Relaxed structures from a DFT study of these cases:
- the Mg-N pair (Mg on Cu's site and interstitial N) in Cu (Fm-3m); 108-site supercell
- Mg on Cu's site in Cu (Fm-3m); 108-site supercell
- interstitial N in Cu (Fm-3m); 108-site supercell

They can include metastable forms, forms that only their symmetry keeps from distorting, and reference structures, such as a clean host or a free molecule. Many lattices were held, and may come from another functional. Learned potentials proposed many of the starting structures, and made any amorphous part.

A supercell with Mg in place of Cu and interstitial N (107 Cu, 1 Mg and 1 N atoms), relaxed in r2SCAN:
109
Lattice="0 0 10.7158 10.7158 0 0 0 10.7158 0" pbc="T T T"
Cu 1.786 0 1.783
Cu 5.222 0 1.804
Cu 9.065 0 1.804
Cu 0.025 1.808 1.789
Cu 3.547 1.808 1.789
Cu 7.144 1.922 1.804
Cu 1.786 3.583 1.788
Cu 5.336 3.597 1.789
Cu 8.952 3.597 1.789
Cu 0.011 5.358 1.788
Cu 3.561 5.358 1.788
Cu 7.144 5.358 1.783
Cu 1.786 7.133 1.788
Cu 5.336 7.119 1.789
Cu 8.952 7.119 1.789
Cu 7.144 8.794 1.804
Cu 0.025 8.908 1.789
Cu 3.547 8.908 1.789
N 7.144 0 1.864
Cu 0.028 0 3.6
Cu 3.544 0 3.6
Cu 1.786 1.799 3.582
Cu 5.333 1.811 3.609
Cu 8.955 1.811 3.609
Cu 0.01 3.581 3.574
Cu 3.562 3.581 3.574
Cu 7.144 3.6 3.6
Cu 1.786 5.358 3.571
Cu 5.344 5.358 3.582
Cu 8.943 5.358 3.582
Cu 0.01 7.134 3.574
Cu 3.562 7.134 3.574
Cu 7.144 7.116 3.6
Cu 1.786 8.916 3.582
Cu 5.333 8.905 3.609
Cu 8.955 8.905 3.609
Cu 7.144 0 3.752
Cu 1.786 0 5.36
Cu 5.329 0 5.406
Cu 8.958 0 5.406
Cu 0.014 1.797 5.364
Cu 3.558 1.797 5.364
Cu 7.144 1.814 5.406
Cu 1.786 3.582 5.354
Cu 5.347 3.586 5.364
Cu 8.941 3.586 5.364
Cu 0.01 5.358 5.354
Cu 3.562 5.358 5.354
Cu 7.144 5.358 5.36
Cu 1.786 7.134 5.354
Cu 5.347 7.13 5.364
Cu 8.941 7.13 5.364
Cu 0.014 8.919 5.364
Cu 3.558 8.919 5.364
Cu 7.144 8.901 5.406
Cu 0.034 0 7.133
Cu 3.538 0 7.133
Cu 1.786 1.799 7.135
Cu 5.333 1.811 7.145
Cu 8.954 1.811 7.145
Cu 0.014 3.586 7.134
Cu 3.558 3.586 7.134
Cu 7.144 3.606 7.133
Cu 1.786 5.358 7.13
Cu 5.345 5.358 7.135
Cu 8.943 5.358 7.135
Cu 0.014 7.129 7.134
Cu 3.558 7.129 7.134
Cu 7.144 7.11 7.133
Cu 1.786 8.917 7.135
Cu 5.333 8.905 7.145
Cu 8.954 8.905 7.145
Cu 7.144 0 7.168
Cu 1.786 0 8.923
Cu 5.287 0 8.876
Cu 9.001 0 8.876
Cu 0.027 1.805 8.913
Cu 3.545 1.805 8.913
Cu 7.144 1.857 8.876
Cu 1.786 3.587 8.916
Cu 5.339 3.599 8.913
Cu 8.949 3.599 8.913
Cu 0.015 5.358 8.916
Cu 3.557 5.358 8.916
Cu 7.144 5.358 8.923
Cu 1.786 7.129 8.916
Cu 5.339 7.117 8.913
Cu 8.949 7.117 8.913
Cu 0.027 8.911 8.913
Cu 3.545 8.911 8.913
Cu 7.144 8.859 8.876
Mg 7.144 0 10.582
Cu 0.016 0 10.697
Cu 3.556 0 10.697
Cu 1.786 1.8 10.706
Cu 5.294 1.85 10.679
Cu 8.994 1.85 10.679
Cu 0.026 3.598 10.71
Cu 3.546 3.598 10.71
Cu 7.144 3.588 10.697
Cu 1.786 5.358 10.711
Cu 5.344 5.358 10.706
Cu 8.943 5.358 10.706
Cu 0.026 7.118 10.71
Cu 3.546 7.118 10.71
Cu 7.144 7.128 10.697
Cu 1.786 8.916 10.706
Cu 5.294 8.866 10.679
Cu 8.994 8.866 10.679

A supercell with Mg in place of Cu and interstitial N (107 Cu, 1 Mg and 1 N atoms), relaxed in r2SCAN:
109
Lattice="0 0 10.7158 10.7158 0 0 0 10.7158 0" pbc="T T T"
Cu 1.809 0.019 1.784
Cu 5.301 0.017 1.826
Cu 8.988 0.155 1.844
Cu 0.039 1.827 1.793
Cu 3.564 1.803 1.79
Cu 7.127 1.843 1.826
Cu 1.797 3.579 1.788
Cu 5.341 3.58 1.79
Cu 8.937 3.581 1.793
Cu 0.021 5.337 1.79
Cu 3.565 5.347 1.788
Cu 7.125 5.335 1.784
Cu 8.934 7.027 1.79
Cu 1.807 7.123 1.79
Cu 5.317 7.105 1.793
Cu 0.117 8.926 1.79
Cu 3.562 8.923 1.793
Cu 6.988 8.872 1.844
N 8.896 8.963 1.752
Cu 0.042 0.024 3.614
Cu 3.556 0.015 3.599
Cu 7.117 0.027 3.592
Cu 1.797 1.801 3.582
Cu 5.341 1.803 3.587
Cu 8.937 1.827 3.611
Cu 0.018 3.579 3.59
Cu 3.568 3.576 3.579
Cu 7.129 3.588 3.599
Cu 1.795 5.349 3.581
Cu 5.343 5.347 3.582
Cu 8.934 5.337 3.593
Cu 0.026 7.118 3.598
Cu 3.565 7.126 3.59
Cu 7.12 7.102 3.614
Cu 1.807 8.926 3.593
Cu 5.317 8.923 3.611
Cu 8.934 8.926 3.688
Cu 1.796 0.009 5.367
Cu 5.348 0.01 5.37
Cu 8.928 0.019 5.381
Cu 0.01 1.801 5.369
Cu 3.568 1.799 5.365
Cu 7.134 1.796 5.37
Cu 1.793 3.576 5.365
Cu 5.345 3.576 5.365
Cu 8.932 3.579 5.369
Cu 0.009 5.349 5.367
Cu 7.135 5.348 5.367
Cu 3.568 5.351 5.365
Cu 1.795 7.134 5.367
Cu 5.343 7.133 5.369
Cu 8.934 7.123 5.379
Cu 0.021 8.926 5.379
Cu 3.565 8.928 5.369
Cu 7.125 8.931 5.381
Cu 0.027 0.015 7.128
Cu 3.558 0.008 7.13
Cu 1.793 1.799 7.14
Cu 5.344 1.8 7.137
Cu 8.934 1.803 7.136
Cu 0.008 3.576 7.14
Cu 3.567 3.577 7.139
Cu 7.135 3.586 7.13
Cu 8.932 5.347 7.137
Cu 1.793 5.351 7.14
Cu 5.345 5.351 7.14
Cu 0.018 7.126 7.137
Cu 3.568 7.136 7.14
Cu 7.129 7.116 7.128
Cu 1.797 8.928 7.137
Cu 5.341 8.926 7.136
Cu 8.937 8.923 7.134
Cu 7.131 0.013 7.156
Cu 1.798 0.01 8.92
Cu 5.317 0.006 8.889
Cu 8.969 0.017 8.873
Cu 0.015 1.803 8.913
Cu 3.565 1.8 8.915
Cu 7.138 1.827 8.889
Cu 1.793 3.576 8.917
Cu 5.344 3.579 8.915
Cu 8.934 3.58 8.913
Cu 0.01 5.347 8.915
Cu 7.134 5.346 8.92
Cu 3.568 5.351 8.917
Cu 1.797 7.133 8.915
Cu 5.341 7.129 8.913
Cu 8.937 7.105 8.889
Cu 0.039 8.923 8.889
Cu 3.564 8.926 8.913
Cu 7.127 8.89 8.873
Cu 8.988 8.872 10.56
Cu 0.02 0.027 10.689
Cu 3.584 0.013 10.703
Mg 7.137 0.006 10.709
Cu 1.798 1.796 10.706
Cu 5.317 1.827 10.71
Cu 8.969 1.843 10.699
Cu 0.027 3.588 10.701
Cu 3.558 3.586 10.707
Cu 7.131 3.56 10.703
Cu 1.796 5.348 10.707
Cu 5.348 5.346 10.706
Cu 8.928 5.335 10.697
Cu 0.042 7.102 10.692
Cu 3.556 7.116 10.701
Cu 7.117 7.124 10.689
Cu 1.809 8.931 10.697
Cu 5.301 8.89 10.699

A supercell with Mg in place of Cu and interstitial N (107 Cu, 1 Mg and 1 N atoms), relaxed in r2SCAN:
109
Lattice="0 0 10.7158 10.7158 0 0 0 10.7158 0" pbc="T T T"
Mg 7.162 0 0.029
Cu 10.673 0 0.024
Cu 1.759 1.809 0.025
Cu 8.964 1.838 0.018
Cu 5.346 1.851 0.031
Cu 0.004 3.597 0.008
Cu 3.557 3.609 0.02
Cu 7.154 3.574 0.008
Cu 1.773 5.358 0.013
Cu 5.372 5.358 0.014
Cu 8.929 5.358 0.007
Cu 0.004 7.119 0.008
Cu 3.557 7.107 0.02
Cu 7.154 7.142 0.008
Cu 1.759 8.907 0.025
Cu 5.346 8.865 0.031
Cu 8.964 8.878 0.018
Cu 3.593 0 0.124
Cu 1.766 0 1.807
Cu 8.967 0 1.837
Cu 0.001 1.801 1.803
Cu 3.562 1.811 1.817
Cu 7.152 1.834 1.833
Cu 1.779 3.585 1.799
Cu 5.357 3.594 1.805
Cu 8.938 3.591 1.801
Cu -0.001 5.358 1.797
Cu 3.565 5.358 1.801
Cu 7.151 5.358 1.794
Cu 1.779 7.131 1.799
Cu 5.357 7.122 1.805
Cu 8.938 7.124 1.801
Cu 0.001 8.915 1.803
Cu 3.562 8.905 1.817
Cu 7.152 8.882 1.833
Cu 5.338 0 1.857
Cu 0.008 0 3.587
Cu 3.554 0 3.592
Cu 7.155 0 3.559
Cu 1.773 1.803 3.577
Cu 5.363 1.81 3.582
Cu 8.939 1.802 3.578
Cu 0 3.584 3.576
Cu 3.565 3.586 3.577
Cu 7.152 3.598 3.585
Cu 1.78 5.358 3.577
Cu 5.357 5.358 3.577
Cu 8.938 5.358 3.576
Cu 0 7.132 3.576
Cu 3.565 7.13 3.577
Cu 7.152 7.118 3.585
Cu 1.773 8.913 3.577
Cu 5.363 8.906 3.582
Cu 8.939 8.914 3.578
Cu 1.766 0 5.34
Cu 5.382 0 5.328
Cu 8.929 0 5.339
Cu 3.568 1.81 5.335
Cu 7.156 1.796 5.341
Cu 10.71 1.798 5.348
Cu 5.361 3.589 5.347
Cu 8.937 3.585 5.348
Cu 7.154 5.358 5.35
Cu 5.361 7.127 5.347
Cu 8.937 7.13 5.348
Cu 3.568 8.906 5.335
Cu 7.156 8.92 5.341
Cu 10.71 8.918 5.348
Cu 1.779 3.583 5.353
Cu 3.567 5.358 5.35
Cu 10.714 5.358 5.353
Cu 1.779 7.133 5.353
Cu 3.569 0 7.009
Cu 7.175 0 7.122
Cu 10.698 0 7.105
Cu 1.76 1.813 7.119
Cu 5.382 1.821 7.103
Cu 8.935 1.807 7.118
Cu 3.57 3.598 7.122
Cu 7.155 3.596 7.121
Cu 10.709 3.585 7.135
Cu 1.773 5.358 7.132
Cu 5.369 5.358 7.127
Cu 8.935 5.358 7.134
Cu 3.57 7.118 7.122
Cu 7.155 7.12 7.121
Cu 10.709 7.131 7.135
Cu 1.76 8.903 7.119
Cu 5.382 8.895 7.103
Cu 8.935 8.909 7.118
Cu 1.637 0 8.933
N 3.545 0 8.926
Cu 5.459 0 8.868
Cu 8.968 0 8.891
Cu 7.168 1.835 8.894
Cu 10.691 1.816 8.924
Cu 3.571 1.917 8.928
Cu 1.765 3.597 8.927
Cu 5.375 3.605 8.924
Cu 8.932 3.591 8.924
Cu 3.569 5.358 8.926
Cu 7.154 5.358 8.93
Cu 10.708 5.358 8.927
Cu 1.765 7.119 8.927
Cu 5.375 7.111 8.924
Cu 8.932 7.124 8.924
Cu 3.571 8.799 8.928
Cu 7.168 8.881 8.894
Cu 10.691 8.9 8.924
